Relaxed surfaces of IrAu7Zn8Sn8 (P-42m)

Miller indices refer to the conventional cell with roughly a = 6.3 Å, c = 12.6 Å. A slab's termination, or an adsorbate's site, needn't be the most stable one. Unless it was free, the lattice is the bulk crystal's, which may come from another functional.

A (112) slab (14 Au, 2 Ir, 16 Sn and 16 Zn atoms), relaxed in RPBE with the first 16 atoms held:
48
Lattice="9.1387 0 0 0 15.8173 0 0 0 20.129" pbc="T T F"
Sn 0 2.625 9.131
Sn 4.569 2.625 9.132
Sn 2.284 6.592 9.14
Sn 6.855 6.592 9.14
Sn 4.569 10.641 9.109
Sn 2.365 14.44 9.097
Sn 6.774 14.44 9.097
Sn 0 10.548 9.24
Zn 4.569 13.159 10.89
Zn 2.292 1.301 10.993
Zn 6.847 1.301 10.993
Zn 0 5.281 11.002
Zn 4.569 5.272 11.014
Zn 2.203 9.283 11.045
Zn 6.936 9.283 11.045
Zn 0 13.064 11.023
Zn 2.29 3.942 7.583
Zn 6.848 3.942 7.583
Zn 0 7.934 7.602
Zn 4.569 7.958 7.58
Zn 2.387 11.92 7.578
Zn 6.752 11.92 7.578
Zn 4.569 15.7 7.574
Zn 0 15.77 7.624
Au 2.29 1.293 8.124
Au 6.849 1.293 8.124
Au 0 5.268 8.125
Au 4.569 5.28 8.124
Au 0 13.147 8.138
Au 2.283 9.251 8.15
Au 6.856 9.251 8.15
Ir 4.569 13.182 8.267
Au 0 2.595 11.9
Au 4.569 2.622 11.896
Au 2.291 6.604 11.918
Au 6.848 6.604 11.918
Ir 0 10.536 11.857
Au 4.569 10.561 11.923
Au 2.274 14.478 11.894
Au 6.865 14.478 11.894
Sn 2.271 3.938 12.917
Sn 6.867 3.938 12.917
Sn 4.569 7.93 12.928
Sn 0 8.055 12.859
Sn 2.146 11.778 12.863
Sn 6.992 11.778 12.863
Sn 0 15.764 12.948
Sn 4.569 15.774 12.917

A (112) slab (14 Au, 2 Ir, 16 Sn and 16 Zn atoms), relaxed in RPBE with the first 24 atoms held:
48
Lattice="9.1387 0 0 0 15.8173 0 0 0 20.129" pbc="T T F"
Sn 0 15.764 5.931
Sn 2.271 3.938 5.962
Sn 6.867 3.938 5.962
Sn 4.569 7.93 5.951
Sn 0 8.055 6.02
Sn 2.146 11.778 6.016
Sn 6.992 11.778 6.016
Sn 4.569 15.774 5.962
Au 0 2.595 6.979
Au 4.569 2.622 6.983
Au 2.291 6.604 6.961
Au 6.848 6.604 6.961
Ir 0 10.536 7.022
Au 4.569 10.561 6.956
Au 2.274 14.478 6.985
Au 6.865 14.478 6.985
Zn 2.203 9.283 7.834
Zn 6.936 9.283 7.834
Zn 2.292 1.301 7.886
Zn 6.847 1.301 7.886
Zn 0 5.281 7.877
Zn 4.569 5.272 7.865
Zn 0 13.064 7.856
Zn 4.569 13.159 7.99
Sn 0 10.548 9.705
Sn 0 2.623 9.827
Sn 4.569 2.589 9.836
Sn 2.277 6.573 9.797
Sn 6.862 6.573 9.797
Sn 4.569 10.59 9.794
Sn 2.337 14.444 9.822
Sn 6.802 14.444 9.822
Ir 4.569 13.164 10.593
Au 2.283 1.282 10.794
Au 6.855 1.282 10.794
Au 0 5.257 10.795
Au 4.569 5.261 10.779
Au 2.281 9.232 10.753
Au 6.858 9.232 10.753
Au 0 13.141 10.778
Zn 2.293 3.933 11.334
Zn 6.846 3.933 11.334
Zn 0 7.921 11.31
Zn 4.569 7.934 11.325
Zn 2.398 11.907 11.295
Zn 6.74 11.907 11.295
Zn 4.569 15.669 11.306
Zn 0 15.763 11.31

A (112) slab with H added as an adsorbate (14 Au, 1 H, 2 Ir, 16 Sn and 16 Zn atoms), relaxed in RPBE with the first 24 atoms held:
49
Lattice="9.1387 0 0 0 15.8173 0 0 0 20.129" pbc="T T F"
Sn 0 15.764 5.931
Sn 2.271 3.938 5.962
Sn 6.867 3.938 5.962
Sn 4.569 7.93 5.951
Sn 0 8.055 6.02
Sn 2.146 11.778 6.016
Sn 6.992 11.778 6.016
Sn 4.569 15.774 5.962
Au 0 2.595 6.979
Au 4.569 2.622 6.983
Au 2.291 6.604 6.961
Au 6.848 6.604 6.961
Ir 0 10.536 7.022
Au 4.569 10.561 6.956
Au 2.274 14.478 6.985
Au 6.865 14.478 6.985
Zn 2.203 9.283 7.834
Zn 6.936 9.283 7.834
Zn 2.292 1.301 7.886
Zn 6.847 1.301 7.886
Zn 0 5.281 7.877
Zn 4.569 5.272 7.865
Zn 0 13.064 7.856
Zn 4.569 13.159 7.99
Sn 0 10.564 9.701
Sn 0 2.623 9.823
Sn 2.28 6.601 9.79
Sn 6.859 6.601 9.79
Sn 4.569 10.653 9.776
Sn 2.374 14.428 9.808
Sn 6.764 14.428 9.808
Sn 4.569 2.58 9.852
Au 2.287 9.258 10.738
Au 6.852 9.258 10.738
Au 2.282 1.265 10.79
Au 6.856 1.265 10.79
Au 0 5.269 10.787
Au 4.569 5.269 10.764
Au 0 13.143 10.764
Ir 4.569 13.172 10.818
Zn 2.292 3.92 11.3
Zn 6.846 3.92 11.3
Zn 0 7.931 11.291
Zn 4.569 7.954 11.341
Zn 0 15.743 11.32
Zn 2.393 11.904 11.365
Zn 6.745 11.904 11.365
Zn 4.569 15.676 11.38
H 4.569 13.28 12.44

A (112) slab with H added as an adsorbate (14 Au, 1 H, 2 Ir, 16 Sn and 16 Zn atoms), relaxed in RPBE with the first 24 atoms held:
49
Lattice="9.1387 0 0 0 15.8173 0 0 0 20.129" pbc="T T F"
Zn 2.29 3.942 6.333
Zn 6.848 3.942 6.333
Zn 4.569 7.958 6.33
Zn 2.387 11.92 6.328
Zn 6.752 11.92 6.328
Zn 4.569 15.7 6.324
Zn 0 7.934 6.352
Zn 0 15.77 6.374
Au 2.29 1.293 6.874
Au 6.849 1.293 6.874
Au 0 5.268 6.875
Au 4.569 5.28 6.874
Au 2.283 9.251 6.9
Au 6.856 9.251 6.9
Au 0 13.147 6.888
Ir 4.569 13.182 7.017
Sn 2.365 14.44 7.847
Sn 6.774 14.44 7.847
Sn 0 2.625 7.881
Sn 4.569 2.625 7.882
Sn 2.284 6.592 7.89
Sn 6.855 6.592 7.89
Sn 4.569 10.641 7.859
Sn 0 10.548 7.99
Zn 4.569 13.217 9.674
Zn 2.232 9.247 9.98
Zn 6.906 9.247 9.98
Zn 0 13.118 10.003
Zn 2.285 1.307 10.115
Zn 6.853 1.307 10.115
Zn 0 5.228 10.094
Zn 4.569 5.236 10.111
Au 0 2.588 10.679
Au 4.569 2.609 10.659
Au 2.311 6.582 10.669
Au 6.828 6.582 10.669
Ir 0 10.539 10.745
Au 4.569 10.529 10.652
Au 2.281 14.485 10.655
Au 6.857 14.485 10.655
Sn 0 7.977 11.636
Sn 2.241 11.828 11.631
Sn 6.898 11.828 11.631
Sn 2.275 3.95 11.818
Sn 6.863 3.95 11.818
Sn 4.569 7.935 11.787
Sn 0 15.778 11.826
Sn 4.569 15.78 11.761
H 0 10.573 12.367

A (112) slab with S added as an adsorbate (14 Au, 2 Ir, 1 S, 16 Sn and 16 Zn atoms), relaxed in RPBE with the first 24 atoms held:
49
Lattice="9.1387 0 0 0 15.8173 0 0 0 20.129" pbc="T T F"
Sn 0 15.764 5.931
Sn 2.271 3.938 5.962
Sn 6.867 3.938 5.962
Sn 4.569 7.93 5.951
Sn 0 8.055 6.02
Sn 2.146 11.778 6.016
Sn 6.992 11.778 6.016
Sn 4.569 15.774 5.962
Au 0 2.595 6.979
Au 4.569 2.622 6.983
Au 2.291 6.604 6.961
Au 6.848 6.604 6.961
Ir 0 10.536 7.022
Au 4.569 10.561 6.956
Au 2.274 14.478 6.985
Au 6.865 14.478 6.985
Zn 2.203 9.283 7.834
Zn 6.936 9.283 7.834
Zn 2.292 1.301 7.886
Zn 6.847 1.301 7.886
Zn 0 5.281 7.877
Zn 4.569 5.272 7.865
Zn 0 13.064 7.856
Zn 4.569 13.159 7.99
Sn 0 10.574 9.702
Sn 4.569 2.596 9.823
Sn 2.272 6.612 9.786
Sn 6.867 6.612 9.786
Sn 4.569 10.536 9.764
Sn 2.43 14.528 9.839
Sn 6.709 14.528 9.839
Sn 0 2.627 9.858
Ir 4.569 13.08 10.584
Au 4.569 5.292 10.723
Au 0 13.206 10.675
Au 0 5.3 10.807
Au 2.27 9.245 10.771
Au 6.868 9.245 10.771
Au 2.275 1.351 10.902
Au 6.864 1.351 10.902
Zn 2.3 4.003 11.326
Zn 6.838 4.003 11.326
Zn 2.372 11.922 11.268
Zn 6.767 11.922 11.268
Zn 0 15.771 11.311
Zn 4.569 7.943 11.355
Zn 0 7.953 11.362
Zn 4.569 15.057 12.051
S 4.569 1.37 12.638

A (112) slab with S added as an adsorbate (14 Au, 2 Ir, 1 S, 16 Sn and 16 Zn atoms), relaxed in RPBE with the first 24 atoms held:
49
Lattice="9.1387 0 0 0 15.8173 0 0 0 20.129" pbc="T T F"
Zn 2.29 3.942 6.333
Zn 6.848 3.942 6.333
Zn 4.569 7.958 6.33
Zn 2.387 11.92 6.328
Zn 6.752 11.92 6.328
Zn 4.569 15.7 6.324
Zn 0 7.934 6.352
Zn 0 15.77 6.374
Au 2.29 1.293 6.874
Au 6.849 1.293 6.874
Au 0 5.268 6.875
Au 4.569 5.28 6.874
Au 2.283 9.251 6.9
Au 6.856 9.251 6.9
Au 0 13.147 6.888
Ir 4.569 13.182 7.017
Sn 2.365 14.44 7.847
Sn 6.774 14.44 7.847
Sn 0 2.625 7.881
Sn 4.569 2.625 7.882
Sn 2.284 6.592 7.89
Sn 6.855 6.592 7.89
Sn 4.569 10.641 7.859
Sn 0 10.548 7.99
Zn 4.569 13.333 9.665
Zn 4.569 5.22 9.802
Zn 2.246 9.309 9.908
Zn 6.892 9.309 9.908
Zn 2.311 1.247 9.965
Zn 6.827 1.247 9.965
Zn 0 13.15 9.973
Zn 0 5.192 10.112
Ir 0 10.583 10.629
Au 0 2.558 10.703
Au 4.569 2.552 10.661
Au 2.289 6.647 10.662
Au 6.849 6.647 10.662
Au 4.569 10.595 10.688
Au 2.258 14.447 10.686
Au 6.881 14.447 10.686
Sn 0 8.096 11.646
Sn 2.149 11.765 11.721
Sn 6.99 11.765 11.721
Sn 4.569 15.731 11.799
Sn 0 15.783 11.842
Sn 2.749 4.216 12.104
Sn 6.389 4.216 12.104
Sn 4.569 7.335 12.186
S 4.569 5.225 13.774

A (112) slab (14 Au, 2 Ir, 16 Sn and 16 Zn atoms), relaxed in RPBE with the first 24 atoms held:
48
Lattice="9.1387 0 0 0 15.8173 0 0 0 20.129" pbc="T T F"
Zn 2.29 3.942 6.333
Zn 6.848 3.942 6.333
Zn 4.569 7.958 6.33
Zn 2.387 11.92 6.328
Zn 6.752 11.92 6.328
Zn 4.569 15.7 6.324
Zn 0 7.934 6.352
Zn 0 15.77 6.374
Au 2.29 1.293 6.874
Au 6.849 1.293 6.874
Au 0 5.268 6.875
Au 4.569 5.28 6.874
Au 2.283 9.251 6.9
Au 6.856 9.251 6.9
Au 0 13.147 6.888
Ir 4.569 13.182 7.017
Sn 2.365 14.44 7.847
Sn 6.774 14.44 7.847
Sn 0 2.625 7.881
Sn 4.569 2.625 7.882
Sn 2.284 6.592 7.89
Sn 6.855 6.592 7.89
Sn 4.569 10.641 7.859
Sn 0 10.548 7.99
Zn 4.569 13.209 9.687
Zn 2.253 9.27 9.928
Zn 6.885 9.27 9.928
Zn 0 13.146 9.946
Zn 2.286 1.296 10.114
Zn 6.852 1.296 10.114
Zn 4.569 5.244 10.125
Zn 0 5.284 10.198
Ir 0 10.551 10.613
Au 0 2.606 10.677
Au 4.569 2.602 10.668
Au 2.319 6.626 10.687
Au 6.819 6.626 10.687
Au 4.569 10.59 10.689
Au 2.284 14.463 10.668
Au 6.855 14.463 10.668
Sn 0 8.102 11.644
Sn 2.143 11.786 11.644
Sn 6.996 11.786 11.644
Sn 2.282 3.966 11.809
Sn 6.857 3.966 11.809
Sn 4.569 7.989 11.792
Sn 0 15.769 11.797
Sn 4.569 15.751 11.774
